Relaxed structures from a DFT study of interstitial Na in HfZrO4 (P21)

They can include metastable forms and reference structures, such as a clean host or a free molecule. Learned potentials proposed many of the starting structures, and made any amorphous part.

A periodic cell (Hf32NaO128Zr32, atomic moments summing to 0.7 μB), relaxed in r2SCAN:
193
Lattice="10.1016 -10.1551 -0.0009 -10.1016 -10.1551 0.0009 -10.097 0 -10.5312" pbc="T T T"
Hf -13.976 -15.235 -10.374
Hf -8.931 -15.24 -10.412
Hf -19.061 -10.233 -10.45
Hf -13.978 -10.164 -10.382
Hf -3.877 -10.153 -10.378
Hf -8.935 -10.124 -10.372
Hf -13.958 -5.082 -10.369
Hf -8.918 -5.061 -10.351
O -7.889 -11.868 -9.852
O -7.979 -1.977 -9.945
O -12.948 -11.962 -9.842
O -2.859 -11.952 -9.842
O -12.94 -6.876 -9.818
O -7.896 -6.877 -9.828
O -2.835 -6.864 -9.813
O -7.876 -17.087 -9.736
O -10.217 -13.933 -9.366
O -5.168 -13.939 -9.355
O -15.332 -8.889 -9.346
O -10.308 -8.868 -9.321
O -5.25 -8.883 -9.344
O -0.098 -8.904 -9.331
O -10.305 -3.811 -9.326
O -5.248 -3.811 -9.342
O -15.342 -11.438 -9.173
O -0.236 -11.444 -9.182
O -5.205 -16.491 -9.122
O -10.293 -16.438 -9.124
O -10.296 -11.396 -9.146
O -5.232 -11.416 -9.121
O -10.274 -6.338 -9.114
O -5.233 -6.342 -9.134
O -7.741 -14.33 -8.756
O -13.017 -14.505 -8.619
O -2.882 -14.526 -8.594
O -18.125 -9.963 -8.629
O -13.012 -9.464 -8.603
O -7.95 -9.431 -8.615
O -2.889 -9.44 -8.621
O -7.954 -4.392 -8.589
Zr -13.981 -12.676 -8.076
Zr -3.84 -12.654 -8.079
Zr -8.916 -12.629 -8.102
Zr -13.949 -7.614 -8.055
Zr -8.915 -7.596 -8.06
Zr -3.899 -7.617 -8.072
Zr -8.901 -2.497 -8.094
Zr -8.511 -18.29 -7.968
Zr -1.186 -10.14 -7.753
Zr -11.402 -15.288 -7.729
Zr -6.086 -15.158 -7.748
Zr -16.267 -10.17 -7.741
Zr -11.291 -10.131 -7.73
Zr -6.244 -10.142 -7.737
Zr -11.265 -5.054 -7.735
Zr -6.239 -5.062 -7.732
Na -8.771 -15.647 -7.635
O -12.272 -11.971 -7.2
O -7.215 -11.953 -7.182
O -2.141 -11.98 -7.196
O -12.243 -6.915 -7.19
O -7.204 -6.91 -7.187
O -2.215 -6.921 -7.165
O -7.172 -1.896 -7.191
O -7.156 -16.921 -7.141
O -9.931 -13.973 -6.737
O -4.837 -13.921 -6.652
O -9.92 -8.875 -6.664
O -4.882 -8.88 -6.673
O -9.901 -3.786 -6.675
O -4.87 -3.795 -6.676
O 0.133 -8.89 -6.643
O -14.963 -8.848 -6.624
O -4.796 -16.458 -6.466
O -14.955 -11.4 -6.463
O -9.912 -11.413 -6.481
O -4.86 -11.411 -6.469
O 0.211 -11.409 -6.491
O -9.9 -6.334 -6.457
O -4.862 -6.337 -6.46
O 0.04 -6.29 -6.255
O 2.691 -9.233 -6.122
O -7.301 -14.481 -6.006
O -2.179 -14.485 -5.958
O -12.304 -9.403 -5.961
O -7.261 -9.405 -5.962
O -2.222 -9.432 -5.978
O -2.242 -4.302 -5.967
O -7.237 -4.357 -5.949
Hf -11.289 -12.69 -5.464
Hf -6.198 -17.704 -5.437
Hf -6.246 -12.683 -5.441
Hf -1.157 -12.682 -5.448
Hf -11.268 -7.604 -5.436
Hf -6.23 -7.609 -5.434
Hf -1.206 -7.629 -5.398
Hf -6.231 -2.547 -5.441
Hf -3.845 -15.209 -5.078
Hf -3.889 -10.156 -5.102
Hf -13.984 -10.137 -5.088
Hf -8.941 -10.148 -5.102
Hf 1.137 -10.136 -5.091
Hf -8.928 -5.067 -5.097
Hf -3.892 -5.068 -5.087
Hf -8.949 -15.225 -4.967
O -7.918 -11.951 -4.57
O -2.852 -11.959 -4.574
O 2.212 -11.909 -4.582
O -7.901 -6.873 -4.555
O -2.844 -1.786 -4.569
O -2.83 -17.014 -4.547
O -2.854 -6.851 -4.537
O 2.223 -6.837 -4.519
O -5.253 -13.954 -4.075
O -0.194 -13.949 -4.073
O -10.305 -8.873 -4.067
O -5.251 -8.878 -4.066
O 4.823 -8.877 -4.073
O -5.247 -3.803 -4.066
O -0.221 -3.792 -4.057
O -0.205 -8.875 -4.043
O -5.21 -16.49 -3.865
O -0.174 -16.492 -3.856
O -10.299 -11.409 -3.879
O -5.247 -11.417 -3.873
O -0.187 -11.412 -3.88
O 4.874 -11.415 -3.864
O -5.241 -6.348 -3.857
O -0.156 -6.348 -3.745
O 2.164 -14.504 -3.357
O 2.166 -9.443 -3.381
O -2.912 -19.589 -3.339
O -7.937 -14.488 -3.309
O -2.891 -14.517 -3.329
O -7.955 -9.454 -3.339
O -2.897 -9.444 -3.346
O -2.899 -4.367 -3.332
Zr -3.851 -17.754 -2.783
Zr -8.937 -12.662 -2.802
Zr -3.872 -12.669 -2.809
Zr 1.185 -12.677 -2.812
Zr -8.92 -7.613 -2.799
Zr -3.877 -7.605 -2.789
Zr 1.201 -7.618 -2.758
Zr -3.874 -2.527 -2.798
Zr -6.222 -15.225 -2.468
Zr -1.19 -15.234 -2.466
Zr -11.309 -10.134 -2.474
Zr -6.237 -10.143 -2.469
Zr -1.196 -10.147 -2.462
Zr 3.867 -10.146 -2.471
Zr -6.232 -5.064 -2.475
Zr -1.197 -5.072 -2.443
O -2.148 -17.063 -1.893
O -7.217 -11.975 -1.938
O -2.156 -11.988 -1.928
O 2.891 -11.991 -1.929
O -7.222 -6.908 -1.898
O -2.173 -6.904 -1.899
O 2.908 -6.9 -1.921
O -2.182 -1.82 -1.917
O -4.861 -13.962 -1.415
O 0.188 -13.973 -1.424
O -9.931 -8.891 -1.411
O -4.878 -8.885 -1.407
O 0.169 -8.886 -1.397
O 5.234 -8.885 -1.409
O -4.87 -3.806 -1.412
O 0.184 -3.808 -1.402
O -9.941 -11.442 -1.254
O -4.846 -16.5 -1.203
O 0.213 -16.512 -1.199
O -4.855 -11.422 -1.226
O 0.197 -11.421 -1.211
O 5.221 -11.423 -1.189
O -4.857 -6.343 -1.196
O 0.196 -6.346 -1.156
O -2.191 -14.494 -0.689
O 2.851 -14.501 -0.74
O -7.261 -9.423 -0.675
O -2.205 -9.414 -0.7
O 2.827 -9.381 -0.731
O 7.911 -9.41 -0.682
O 2.879 -4.382 -0.702
O -2.198 -4.337 -0.687
Hf -6.228 -12.718 -0.19
Hf -1.166 -12.694 -0.172
Hf 3.854 -12.705 -0.158
Hf -6.227 -7.609 -0.161
Hf -1.173 -7.607 -0.157
Hf 3.871 -7.608 -0.172
Hf -1.183 -2.546 -0.166
Hf -1.121 -17.756 -0.098

A periodic cell (Hf16NaO64Zr16, charge +1), relaxed in r2SCAN:
97
Lattice="-0.0046 0 10.5321 10.0993 0 5.2652 -0.0023 10.1551 5.266" pbc="T T T"
O 2.155 0.739 1.966
Zr 1.009 2.594 2.505
O 2.653 3.469 3.505
O 5.101 1.27 3.711
O 0.145 1.275 3.868
O 0.177 6.351 3.857
O 0.104 3.831 4.084
O 2.81 0.75 4.545
O 7.843 0.791 4.511
O 2.842 5.91 4.585
Hf 3.838 2.537 5.135
Hf 1.162 0.006 5.432
Hf 1.197 5.058 5.409
O 7.23 3.273 5.92
O 2.175 3.28 6.002
O 2.266 8.452 6.038
O 4.861 1.257 6.387
O 9.881 1.284 6.471
O 4.849 6.351 6.465
O 4.845 3.804 6.654
O 2.147 0.728 7.171
O 7.204 0.689 7.152
O 2.152 5.796 7.172
O 7.184 5.764 7.172
Zr 6.247 2.544 7.685
Zr 1.144 2.552 7.733
Zr 1.139 7.605 7.714
Zr 6.263 7.592 7.737
Zr 3.871 5.116 8.04
Zr 8.884 5.111 8.076
Zr 3.795 9.938 8.065
O 7.937 3.231 8.578
O 2.869 3.28 8.571
O 7.949 8.331 8.614
O 2.874 8.215 8.652
O 5.197 1.273 9.009
O 0.161 1.27 9.139
O 0.196 6.343 9.134
O 5.232 6.348 9.144
O 0.204 3.807 9.338
O 5.277 3.821 9.282
O 0.201 8.887 9.322
O 5.218 8.861 9.351
O 2.829 0.754 9.783
O 7.877 0.752 9.799
O 2.873 5.766 9.849
O 7.876 5.835 9.821
Hf 3.899 2.539 10.176
Hf 8.896 2.536 10.367
Hf 3.873 7.577 10.413
Hf 8.933 7.621 10.361
Hf 1.185 0.035 10.717
Hf 1.195 5.058 10.71
Hf 6.203 5.076 10.711
Hf 6.217 10.144 10.668
O 7.244 3.292 11.219
O 2.212 8.383 11.247
O 7.256 8.373 11.226
O 2.228 3.222 11.279
O 4.915 1.264 11.564
O 9.888 1.274 11.731
O 9.92 6.351 11.714
O 4.859 6.347 11.765
O 9.9 3.815 11.937
O 4.876 8.874 11.932
O 9.915 8.892 11.918
O 4.875 3.818 11.954
O 7.238 0.699 12.422
O 2.168 5.818 12.436
O 7.223 5.802 12.439
Na 3.633 2.317 12.766
Zr 6.334 2.502 12.978
Zr 1.177 7.623 13.003
Zr 6.25 7.633 12.995
Zr 8.926 5.104 13.325
Zr 3.839 10.136 13.279
Zr 8.893 10.149 13.32
Zr 3.857 5.161 13.376
O 7.96 3.271 13.861
O 2.891 8.32 13.884
O 7.952 8.316 13.878
O 5.251 6.364 14.412
O 5.174 3.794 14.585
O 0.21 8.897 14.612
O 5.243 8.896 14.586
O 7.899 5.806 15.096
Hf 8.915 2.547 15.613
Hf 8.938 7.604 15.635
Hf 3.885 7.65 15.639
Hf 6.202 5.071 15.941
Hf 6.238 10.133 15.931
O 7.264 8.337 16.5
O 9.908 6.342 16.998
O 9.874 3.83 17.184
O 4.909 8.863 17.21
O 9.916 8.883 17.2
Zr 8.932 10.151 18.593

A periodic cell (Hf16NaO64Zr16, charge -1), relaxed in r2SCAN:
97
Lattice="-0.0046 0 10.5321 10.0993 0 5.2652 -0.0023 10.1551 5.266" pbc="T T T"
O 2.181 0.722 1.966
Zr 1.204 2.576 2.476
O 2.926 3.242 3.341
O 5.276 1.244 3.841
O 0.17 1.285 3.875
O 0.216 6.37 3.873
O 0.259 3.854 4.018
O 2.896 5.815 4.548
O 7.927 0.733 4.631
O 2.904 0.752 4.571
Hf 3.914 2.539 5.094
Hf 1.229 5.091 5.431
O 7.237 3.229 5.988
O 2.246 3.298 5.962
O 2.226 8.372 6.02
O 4.873 1.264 6.448
O 9.931 1.321 6.464
O 4.851 6.345 6.498
O 4.888 3.791 6.693
O 2.208 0.773 7.183
O 7.223 0.755 7.153
O 2.209 5.8 7.183
O 7.209 5.785 7.199
Zr 1.172 2.58 7.717
Zr 6.297 7.634 7.71
Zr 6.289 2.529 7.776
Zr 1.166 7.624 7.778
Zr 8.913 0.09 8.031
Zr 8.95 5.159 8.034
Zr 3.885 5.089 8.083
Zr 3.893 10.141 8.064
O 2.885 3.257 8.616
O 7.979 3.363 8.581
O 7.983 8.318 8.651
O 2.888 8.351 8.657
O 5.174 1.238 9.084
O 5.281 6.343 9.133
O 0.242 1.285 9.169
O 0.361 6.266 9.184
O 0.213 3.805 9.313
O 5.258 3.774 9.336
O 5.281 8.875 9.333
O 0.126 8.871 9.421
O 7.728 1.044 9.744
O 2.858 0.722 9.848
O 2.925 5.797 9.861
O 7.94 5.814 9.858
Hf 3.859 2.531 10.345
Hf 8.963 2.653 10.336
Hf 3.941 7.6 10.375
Hf 8.955 7.6 10.419
Hf 1.198 5.089 10.714
Hf 6.227 5.056 10.686
Hf 1.306 10.127 10.748
Hf 6.214 10.147 10.725
Hf 1.209 0.02 10.75
O 2.2 3.253 11.236
O 7.273 3.292 11.231
O 7.303 8.35 11.286
O 2.294 8.382 11.264
O 4.871 1.25 11.696
O 9.925 1.316 11.697
O 9.995 6.364 11.709
O 4.864 6.338 11.751
O 4.871 3.775 11.923
O 9.957 3.854 11.878
O 4.929 8.875 11.942
O 9.918 8.917 12.027
O 0.043 9.037 12.186
O 7.264 0.604 12.405
O 7.128 5.649 12.443
O 2.184 5.762 12.46
Zr 6.289 2.505 12.96
Zr 6.406 7.521 13.026
Zr 1.194 7.609 13.027
Zr 3.926 5.081 13.318
Zr 8.921 5.134 13.312
Zr 3.87 10.109 13.3
Zr 8.961 0.025 13.516
O 7.978 3.124 13.845
O 2.866 8.323 13.909
O 7.718 8.749 14.081
O 5.296 6.327 14.44
O 5.27 3.785 14.594
O 5.154 8.867 14.626
O 0.189 8.895 14.745
O 7.937 5.512 15.176
Hf 8.809 7.344 15.283
Hf 8.934 2.597 15.629
Hf 3.868 7.598 15.654
Hf 6.124 10.146 15.877
Hf 6.183 5.024 16.016
Na 8.725 9.833 16.155
O 7.265 8.253 16.47
O 9.913 6.419 16.969
O 9.926 3.852 17.184
O 4.89 8.883 17.206

A periodic cell (Hf16NaO64Zr16, charge +1), relaxed in HSE06:
97
Lattice="-0.0046 0 10.5321 10.0993 0 5.2652 -0.0023 10.1551 5.266" pbc="T T T"
O 2.223 0.8 1.856
Zr 1.187 2.557 2.468
Zr 3.86 0.024 2.799
O 2.847 3.269 3.397
O 0.175 1.262 3.845
O 5.21 1.265 3.866
O 0.179 6.329 3.861
O 0.157 3.796 4.066
O 2.836 0.735 4.55
O 7.895 0.739 4.557
O 2.834 5.832 4.617
Hf 3.832 2.499 5.158
Hf 1.132 5.07 5.454
O 2.177 3.293 6.008
O 7.238 3.256 6.031
O 2.179 8.349 6.011
O 4.857 1.243 6.477
O 9.894 1.258 6.498
O 4.831 6.33 6.503
O 4.878 3.783 6.791
O 2.172 0.74 7.178
O 7.22 0.728 7.2
O 2.14 5.786 7.184
O 7.2 5.797 7.244
Zr 1.151 2.53 7.744
Zr 6.224 2.508 7.781
Zr 1.199 7.582 7.783
Zr 6.207 7.604 7.774
Zr 3.825 5.058 8.039
Zr 8.894 5.078 8.096
O 2.825 3.237 8.628
O 7.912 8.323 8.632
O 2.854 8.423 8.615
O 7.854 3.307 8.679
O 5.172 1.226 9.09
O 0.164 1.254 9.136
O 0.081 6.348 9.124
O 5.148 6.321 9.13
O 0.14 3.8 9.336
O 5.244 8.889 9.323
O 0.165 8.872 9.352
O 5.098 3.79 9.502
O 2.623 6.011 9.704
O 2.813 0.602 9.778
O 7.881 0.752 9.817
O 7.91 5.827 9.853
Hf 3.763 2.287 10.329
Hf 3.861 7.674 10.34
Hf 8.926 2.517 10.375
Hf 8.918 7.614 10.386
Hf 0.999 5.11 10.682
Hf 1.158 10.141 10.71
Hf 6.234 10.154 10.712
Hf 6.317 5.019 10.755
Na 3.638 4.821 10.944
O 2.174 3.269 11.206
O 7.277 3.27 11.293
O 2.208 8.39 11.284
O 7.255 8.373 11.272
O 4.88 1.258 11.732
O 9.899 1.254 11.745
O 4.863 6.36 11.729
O 9.892 6.34 11.755
O 4.872 8.874 11.929
O 9.899 3.8 11.96
O 9.928 8.872 11.983
O 4.976 3.844 12.178
O 2.188 5.737 12.425
O 7.224 0.698 12.461
O 7.22 5.824 12.48
Zr 1.192 7.584 13.008
Zr 6.211 7.614 13.007
Zr 6.238 2.514 13.061
Zr 8.878 5.069 13.341
Zr 3.839 10.092 13.275
Zr 8.905 10.145 13.344
Zr 3.879 5.076 13.543
O 7.887 3.276 13.928
O 2.889 8.261 13.871
O 7.888 8.348 13.908
O 5.25 6.346 14.45
O 0.176 8.864 14.607
O 5.221 8.877 14.592
O 5.18 3.798 14.746
O 7.89 5.794 15.135
Hf 8.872 7.625 15.64
Hf 8.89 2.514 15.652
Hf 3.866 7.639 15.672
Hf 6.234 5.062 16.035
Hf 1.111 10.112 16.003
Hf 6.235 10.123 15.979
O 7.21 8.341 16.54
O 9.866 6.356 17.033
O 9.891 3.811 17.226
O 4.85 8.88 17.226
O 9.918 8.87 17.231
Zr 8.905 10.13 18.6

A periodic cell (Hf16NaO64Zr16, net moment 1 μB), relaxed in HSE06:
97
Lattice="-0.0046 0 10.5321 10.0993 0 5.2652 -0.0023 10.1551 5.266" pbc="T T T"
O 2.097 0.199 1.866
Zr 1.598 2.008 2.535
O 2.938 3.379 3.359
O 0.169 6.339 3.767
O 0.128 1.269 3.854
O 5.241 1.298 3.88
O 0.024 3.886 4.266
O 2.682 0.93 4.366
O 2.829 5.781 4.491
O 7.923 0.736 4.568
Hf 3.881 2.602 5.07
Hf 1.124 0.044 5.417
Hf 6.22 0.01 5.413
Hf 1.154 5.1 5.565
O 2.088 8.166 5.849
O 2.205 3.306 6.004
O 7.26 3.3 5.999
O 4.826 1.271 6.44
O 4.84 6.337 6.445
O 10.004 1.244 6.462
O 4.87 3.812 6.659
O 2.17 0.74 7.138
O 7.217 0.734 7.163
O 2.165 5.808 7.229
O 7.195 5.825 7.183
Zr 6.195 2.532 7.714
Zr 6.203 7.634 7.708
Zr 1.181 7.674 7.702
Zr 1.192 2.534 7.757
Zr 3.855 0.007 8.041
Zr 8.912 0.009 8.024
Zr 3.925 10.132 8.043
Zr 8.806 5.017 8.054
Zr 3.874 5.09 8.059
O 2.872 3.268 8.63
O 7.856 3.255 8.626
O 2.898 8.269 8.603
O 7.881 8.363 8.589
O 0.167 1.259 9.106
O 5.209 1.27 9.092
O 0.195 6.349 9.091
O 5.226 6.357 9.093
O 5.234 3.814 9.315
O 0.193 8.902 9.277
O 5.214 8.9 9.318
O 0.2 3.791 9.358
O 2.834 0.739 9.817
O 7.884 0.72 9.794
O 2.883 5.771 9.808
O 7.873 5.842 9.812
Hf 8.904 7.601 10.318
Hf 3.87 2.542 10.364
Hf 8.894 2.531 10.379
Hf 3.837 7.59 10.362
Hf 1.165 5.068 10.642
Hf 6.233 5.075 10.686
O 7.231 8.354 11.214
O 2.194 8.465 11.191
O 2.212 3.211 11.323
O 7.253 3.299 11.269
O 4.869 1.259 11.708
O 9.885 1.291 11.748
O 9.866 6.35 11.743
O 4.931 6.367 11.71
O 4.893 3.812 11.941
O 4.863 8.896 11.928
O 9.855 8.871 11.868
O 9.951 3.815 12.057
O 2.357 5.992 12.305
O 7.193 0.716 12.441
O 7.218 5.793 12.47
Zr 1.168 7.672 12.924
Zr 6.251 2.541 13.01
Zr 6.253 7.655 12.963
Zr 8.876 0.026 13.322
Zr 4.009 5.137 13.297
Zr 8.897 5.077 13.345
Na 1.334 4.665 13.426
O 7.933 3.244 13.907
O 7.937 8.342 13.852
O 2.849 8.379 13.851
O 5.257 6.38 14.38
O 0.143 8.864 14.501
O 5.222 8.893 14.547
O 5.286 3.844 14.575
O 7.925 5.82 15.109
Hf 3.841 7.592 15.588
Hf 8.933 7.628 15.605
Hf 8.971 2.552 15.701
Hf 1.129 10.068 15.855
Hf 6.208 10.136 15.925
Hf 6.241 5.088 15.966
O 7.227 8.339 16.478
O 9.983 6.385 16.952
O 9.901 3.878 17.22
O 4.84 8.867 17.152
O 9.884 8.921 17.158

A periodic cell (Hf16NaO64Zr16, charge -1), relaxed in HSE06:
97
Lattice="-0.0046 0 10.5321 10.0993 0 5.2652 -0.0023 10.1551 5.266" pbc="T T T"
O 1.968 0.006 1.955
Zr 1.739 1.951 2.538
Zr 3.894 0.008 2.723
O 2.905 3.43 3.417
O 0.155 6.347 3.741
O 0.165 1.292 3.882
O 5.287 1.298 3.894
O 2.717 0.906 4.413
O 2.833 5.8 4.497
O 7.942 0.721 4.577
Hf 3.894 2.588 5.057
Hf 6.22 0.012 5.407
Hf 1.127 0.06 5.417
Hf 1.17 5.106 5.556
O 2.063 8.123 5.807
O 2.21 3.302 6.013
O 7.229 3.28 5.984
O 4.828 1.269 6.449
O 4.833 6.335 6.447
O 10.017 1.27 6.471
O 4.863 3.811 6.664
O 2.165 0.732 7.171
O 7.23 0.733 7.165
O 2.163 5.799 7.239
O 7.179 5.826 7.182
Zr 6.185 2.526 7.716
Zr 6.183 7.646 7.709
Zr 1.204 7.714 7.68
Zr 1.198 2.545 7.764
Zr 3.858 0.008 8.046
Zr 8.953 0.047 8.02
Zr 8.779 5.024 8.063
Zr 3.868 5.081 8.073
O 7.851 3.252 8.621
O 2.93 8.207 8.593
O 7.882 8.36 8.577
O 2.88 3.246 8.654
O 0.178 1.27 9.121
O 5.202 1.265 9.084
O 0.195 6.367 9.073
O 5.227 6.351 9.094
O 0.211 3.801 9.342
O 5.232 3.806 9.334
O 0.201 8.916 9.268
O 5.229 8.9 9.316
O 10.077 3.936 9.554
O 7.908 0.733 9.785
O 2.889 5.758 9.826
O 7.849 5.851 9.815
O 2.842 0.708 9.893
Hf 8.897 7.601 10.309
Hf 3.863 2.524 10.419
Hf 8.905 2.541 10.387
Hf 3.85 7.605 10.351
Hf 1.15 5.093 10.627
Hf 6.218 5.075 10.694
O 7.213 8.335 11.201
O 2.197 8.463 11.182
O 2.186 3.214 11.348
O 7.259 3.313 11.273
O 4.964 1.242 11.666
O 4.919 6.368 11.718
O 9.871 6.351 11.727
O 9.895 1.306 11.763
O 9.806 8.871 11.84
O 4.862 8.906 11.926
O 4.877 3.808 11.959
O 9.958 3.82 12.059
O 2.33 5.973 12.321
O 7.228 0.714 12.435
O 7.219 5.799 12.473
Zr 1.168 7.675 12.917
Zr 6.247 2.533 13.01
Zr 6.259 7.662 12.958
Zr 8.89 0.034 13.328
Zr 3.984 5.145 13.314
Zr 8.902 5.084 13.334
Na 1.269 4.598 13.368
O 2.864 8.373 13.839
O 7.936 8.366 13.848
O 7.937 3.248 13.906
O 5.257 6.383 14.384
O 0.149 8.866 14.491
O 5.235 8.893 14.53
O 5.284 3.845 14.569
O 7.925 5.826 15.105
Hf 3.851 7.601 15.585
Hf 8.94 7.643 15.589
Hf 8.974 2.566 15.703
Hf 1.105 10.057 15.873
Hf 6.242 10.123 15.902
Hf 6.238 5.086 15.965
O 7.232 8.33 16.478
O 9.996 6.425 16.927
O 9.803 3.948 17.146
O 4.839 8.863 17.114
O 9.886 8.938 17.15

A periodic cell (Hf16NaO64Zr16, net moment 1 μB), relaxed in HSE06:
97
Lattice="-0.0046 0 10.5321 10.0993 0 5.2652 -0.0023 10.1551 5.266" pbc="T T T"
O 2.204 0.785 1.893
Zr 1.17 2.548 2.455
Zr 3.855 0.017 2.807
O 2.849 3.188 3.41
O 0.179 1.259 3.847
O 0.11 6.34 3.845
O 5.218 1.228 3.865
O 0.17 3.801 4.054
O 2.859 0.71 4.588
O 7.907 0.73 4.567
O 2.695 5.984 4.583
Hf 3.862 2.524 5.144
Hf 1.117 5.087 5.447
Hf 6.236 0.001 5.45
O 2.192 3.32 6.012
O 7.255 3.258 6.031
O 2.186 8.386 6.03
O 4.874 1.263 6.492
O 9.9 1.264 6.494
O 4.798 6.331 6.488
O 4.879 3.795 6.749
O 7.225 0.734 7.207
O 2.181 0.751 7.189
O 2.121 5.798 7.184
O 7.172 5.781 7.228
Zr 1.171 2.542 7.742
Zr 6.231 2.531 7.765
Zr 1.191 7.595 7.78
Zr 6.197 7.596 7.768
Zr 3.812 5.069 8.027
Zr 8.875 5.077 8.077
O 2.85 3.243 8.633
O 7.902 8.327 8.626
O 2.85 8.416 8.618
O 7.877 3.288 8.673
O 5.208 1.25 9.115
O 0.179 1.257 9.133
O 5.125 6.329 9.097
O 0.078 6.352 9.12
O 0.163 3.803 9.329
O 5.25 8.877 9.331
O 5.132 3.811 9.447
O 0.164 8.871 9.356
O 2.626 6.003 9.699
O 2.841 0.661 9.812
O 7.902 0.731 9.835
O 7.881 5.839 9.834
Hf 3.869 7.682 10.34
Hf 3.83 2.357 10.365
Hf 8.943 2.513 10.376
Hf 8.908 7.626 10.379
Hf 6.315 5.02 10.742
Hf 0.991 5.123 10.688
Hf 1.172 10.13 10.722
Na 3.608 4.894 11.033
O 2.183 3.277 11.215
O 7.292 3.268 11.28
O 2.199 8.37 11.277
O 7.25 8.38 11.277
O 4.883 1.224 11.743
O 9.913 1.253 11.749
O 9.875 6.349 11.748
O 4.93 6.393 11.67
O 4.86 8.892 11.941
O 9.903 3.8 11.953
O 9.927 8.881 11.989
O 4.949 3.766 12.078
O 2.134 5.752 12.432
O 7.237 0.676 12.462
O 7.215 5.799 12.486
Zr 6.243 2.501 13.045
Zr 1.218 7.555 13.024
Zr 6.191 7.599 13.002
Zr 8.877 5.057 13.341
Zr 3.853 10.135 13.304
Zr 8.901 10.142 13.347
Zr 3.863 4.963 13.646
O 7.941 3.236 13.893
O 2.87 8.349 13.878
O 7.885 8.338 13.897
O 5.242 6.345 14.463
O 0.172 8.871 14.629
O 5.223 8.883 14.589
O 5.345 3.685 14.666
O 7.884 5.78 15.126
Hf 8.894 2.518 15.639
Hf 8.867 7.62 15.634
Hf 3.846 7.648 15.658
Hf 6.194 5.06 16.002
Hf 1.136 10.133 15.998
Hf 6.24 10.113 15.984
O 7.205 8.324 16.53
O 9.831 6.353 17.023
O 9.886 3.813 17.212
O 4.856 8.872 17.235
O 9.927 8.861 17.244
Zr 8.923 10.125 18.604

A periodic cell (Hf16NaO64Zr16, charge +1), relaxed in DD-RSH-CAM:
97
Lattice="-0.0046 0 10.5321 10.0993 0 5.2652 -0.0023 10.1551 5.266" pbc="T T T"
O 2.242 0.819 1.84
Zr 1.188 2.541 2.469
Zr 3.853 0.011 2.792
O 2.822 3.288 3.413
O 0.156 1.252 3.823
O 5.191 1.26 3.839
O 0.161 6.319 3.842
O 0.139 3.787 4.089
O 2.813 0.751 4.529
O 7.871 0.759 4.537
O 2.814 5.852 4.602
Hf 3.823 2.48 5.16
Hf 1.138 5.054 5.455
O 2.199 3.311 6.028
O 7.259 3.278 6.046
O 2.2 8.368 6.03
O 4.878 1.236 6.455
O 9.91 1.247 6.476
O 4.851 6.324 6.48
O 4.898 3.775 6.817
O 7.243 0.749 7.18
O 2.197 0.765 7.155
O 2.168 5.81 7.17
O 7.225 5.823 7.225
Zr 1.156 2.515 7.747
Zr 6.234 2.493 7.78
Zr 1.203 7.565 7.788
Zr 6.208 7.594 7.775
Zr 3.829 5.047 8.034
Zr 8.893 5.061 8.093
O 2.802 3.268 8.644
O 7.887 8.348 8.648
O 2.831 8.439 8.636
O 7.832 3.328 8.697
O 0.143 1.244 9.11
O 5.15 1.227 9.066
O 0.076 6.331 9.109
O 5.129 6.322 9.099
O 5.223 8.883 9.338
O 0.119 3.79 9.358
O 0.145 8.862 9.373
O 5.083 3.792 9.529
O 2.626 6.006 9.711
O 2.787 0.627 9.755
O 7.859 0.771 9.797
O 7.891 5.846 9.832
Hf 3.757 2.282 10.327
Hf 3.859 7.661 10.345
Hf 8.921 2.504 10.378
Hf 8.912 7.6 10.39
Hf 1.009 5.092 10.685
Hf 1.163 10.124 10.708
Hf 6.237 10.137 10.706
Hf 6.326 5.011 10.752
Na 3.65 4.826 10.95
O 2.191 3.287 11.222
O 7.298 3.291 11.314
O 2.228 8.407 11.3
O 7.273 8.391 11.289
O 9.917 1.244 11.723
O 4.891 1.257 11.709
O 9.912 6.332 11.738
O 4.89 6.356 11.7
O 9.918 3.79 11.985
O 4.887 8.867 11.95
O 9.945 8.863 12.006
O 4.989 3.853 12.197
O 7.245 0.723 12.441
O 2.211 5.76 12.42
O 7.247 5.845 12.462
Zr 1.197 7.565 13.011
Zr 6.214 7.6 13.007
Zr 6.24 2.502 13.06
Zr 8.876 5.049 13.341
Zr 3.832 10.081 13.273
Zr 8.902 10.129 13.339
Zr 3.868 5.063 13.55
O 7.858 3.297 13.947
O 2.862 8.291 13.89
O 7.867 8.368 13.924
O 5.232 6.341 14.426
O 0.156 8.856 14.63
O 5.203 8.874 14.611
O 5.151 3.797 14.771
O 7.869 5.816 15.116
Hf 8.87 7.608 15.642
Hf 8.884 2.499 15.652
Hf 3.863 7.627 15.672
Hf 6.237 5.05 16.034
Hf 1.117 10.097 15.999
Hf 6.236 10.114 15.975
O 7.231 8.364 16.556
O 9.884 6.346 17.013
O 9.908 3.801 17.246
O 4.864 8.873 17.244
O 9.937 8.86 17.257
Zr 8.9 10.116 18.598
